Relaxed structures from a DFT study of Ti on Zr's site in ZrO2 (P21/c)

They can include metastable forms, forms that only their symmetry keeps from distorting, and reference structures, such as a clean host or a free molecule. Many lattices were held, and may come from another functional. Learned potentials proposed many of the starting structures, and made any amorphous part.

A supercell with the defect (96 O, 1 Ti and 47 Zr atoms, charge -2, net moment 2 μB), relaxed in HSE06:
144
Lattice="-4.2917 -10.4497 -5.2508 4.2917 -10.4497 5.2508 -11.1685 5.2249 5.2802" pbc="T T T"
Zr -3.385 -10.227 -3.725
O -4.942 -9.106 -2.745
O -4.489 -11.783 -2.493
O -4.493 -6.57 -2.495
O -2.619 -14.776 -1.832
O -2.615 -9.554 -1.834
O -7.769 -9.548 -1.831
O -2.628 -4.318 -1.84
Zr -6.06 -10.669 -1.514
Zr -6.059 -5.45 -1.515
Zr -3.814 -13.277 -1.088
Zr -8.965 -8.069 -1.085
Zr -3.812 -8.063 -1.09
O -2.11 -17.391 -0.787
O -7.268 -12.152 -0.775
O -2.099 -12.172 -0.803
O -7.253 -6.955 -0.778
O -12.406 -6.939 -0.771
O -2.105 -6.934 -0.793
O -0.213 -19.634 -0.129
O -5.388 -14.395 -0.12
O -0.22 -14.416 -0.124
O -10.539 -9.18 -0.094
O -5.373 -9.179 -0.115
O -0.231 -9.183 -0.129
O -10.542 -3.959 -0.097
O -5.383 -3.967 -0.118
O -0.221 -3.959 -0.126
O -4.932 -11.725 0.134
O -10.075 -6.498 0.137
O -4.924 -6.498 0.134
O -3.05 -13.971 0.794
O -8.207 -8.743 0.809
O -3.037 -8.729 0.789
O -13.355 -3.505 0.823
O -8.21 -3.524 0.831
O -3.034 -3.523 0.789
Zr -1.344 -18.068 1.097
Zr -6.486 -12.836 1.114
Zr -1.337 -12.813 1.128
Zr -11.643 -7.614 1.12
Zr -6.484 -7.625 1.116
Zr -1.33 -7.611 1.119
Zr -11.64 -2.39 1.124
Zr -6.5 -2.35 1.066
Zr -1.351 -2.386 1.098
Zr -4.244 -15.45 1.532
Zr 0.902 -15.44 1.534
Zr 0.876 -10.24 1.55
Zr -9.399 -5.004 1.542
Zr -4.247 -4.987 1.527
Zr 0.901 -5.001 1.532
Zr -4.266 0.215 1.51
Zr -9.405 -10.23 1.553
Zr -4.196 -10.234 1.581
O -2.537 -16.586 1.843
O -2.534 -11.371 1.81
O -7.687 -6.129 1.848
O -2.538 -6.121 1.848
O -2.527 -0.899 1.846
O -7.703 -11.358 1.857
O -12.838 -6.117 1.854
O -7.707 -0.89 1.87
O -5.812 -14.339 2.503
O -0.684 -14.345 2.51
O -10.968 -9.105 2.528
O -5.85 -9.113 2.509
O -0.614 -9.047 2.492
O -10.964 -3.883 2.528
O -5.808 -3.879 2.511
O -0.654 -3.867 2.505
O -5.824 1.334 2.544
O -0.081 -11.82 2.669
O -5.355 -17.033 2.761
O -10.518 -11.792 2.781
O -5.37 -11.796 2.764
O -10.511 -6.574 2.76
O -5.355 -6.573 2.759
O -0.204 -6.538 2.765
O -10.522 -1.343 2.779
O -5.368 -1.33 2.771
O -8.628 -14.774 3.443
O -3.494 -14.815 3.435
O -8.642 -9.562 3.442
O -3.512 -9.529 3.418
O 1.701 -9.548 3.411
O -8.639 -4.34 3.444
O -3.478 -4.312 3.422
O -8.643 0.898 3.449
Zr -6.911 -15.89 3.737
Zr -6.916 -10.669 3.742
Ti -1.718 -10.673 3.699
Zr -6.915 -5.448 3.737
Zr -1.771 -5.445 3.74
Zr -6.926 -0.222 3.748
Zr -12.087 -10.681 3.764
Zr -12.072 -5.452 3.753
Zr -12.095 -0.214 3.751
Zr 0.432 -13.232 4.143
Zr -9.826 -13.283 4.177
Zr -4.631 -13.265 4.182
Zr -9.836 -8.06 4.178
Zr -4.653 -8.088 4.151
Zr 0.445 -8.099 4.161
Zr -9.832 -2.842 4.183
Zr -4.685 -2.83 4.155
Zr -9.831 2.394 4.178
O -8.12 -12.164 4.485
O -2.98 -12.22 4.494
O 2.206 -12.168 4.453
O -8.115 -6.95 4.467
O -2.963 -6.925 4.481
O -8.125 -1.716 4.484
O -6.245 -9.181 5.145
O -6.243 -3.944 5.136
O -1.072 -9.121 5.21
O -0.557 -11.767 5.419
O -10.941 -11.723 5.408
O -5.797 -11.713 5.403
O -10.939 -6.49 5.366
O -5.801 -6.472 5.397
O -0.629 -6.474 5.385
O -10.942 -1.269 5.411
O -5.796 -1.267 5.399
O -10.933 3.954 5.408
O 1.284 -8.772 6.035
O -9.065 -8.726 6.067
O -3.926 -8.715 6.078
O -9.063 -3.506 6.063
O -3.913 -3.506 6.051
O -9.065 1.721 6.074
Zr -7.35 -7.603 6.368
Zr -2.181 -7.636 6.357
Zr -7.365 -2.398 6.374
Zr -5.109 -10.219 6.796
Zr -5.095 -5.003 6.792
O -8.553 -11.34 7.106
O -8.516 -6.098 7.092
O -3.39 -6.109 7.104
O -8.55 -0.891 7.111
O -6.675 -9.099 7.775
O -6.657 -3.877 7.772
O -6.204 -6.568 8.028
Zr -7.784 -5.448 8.996
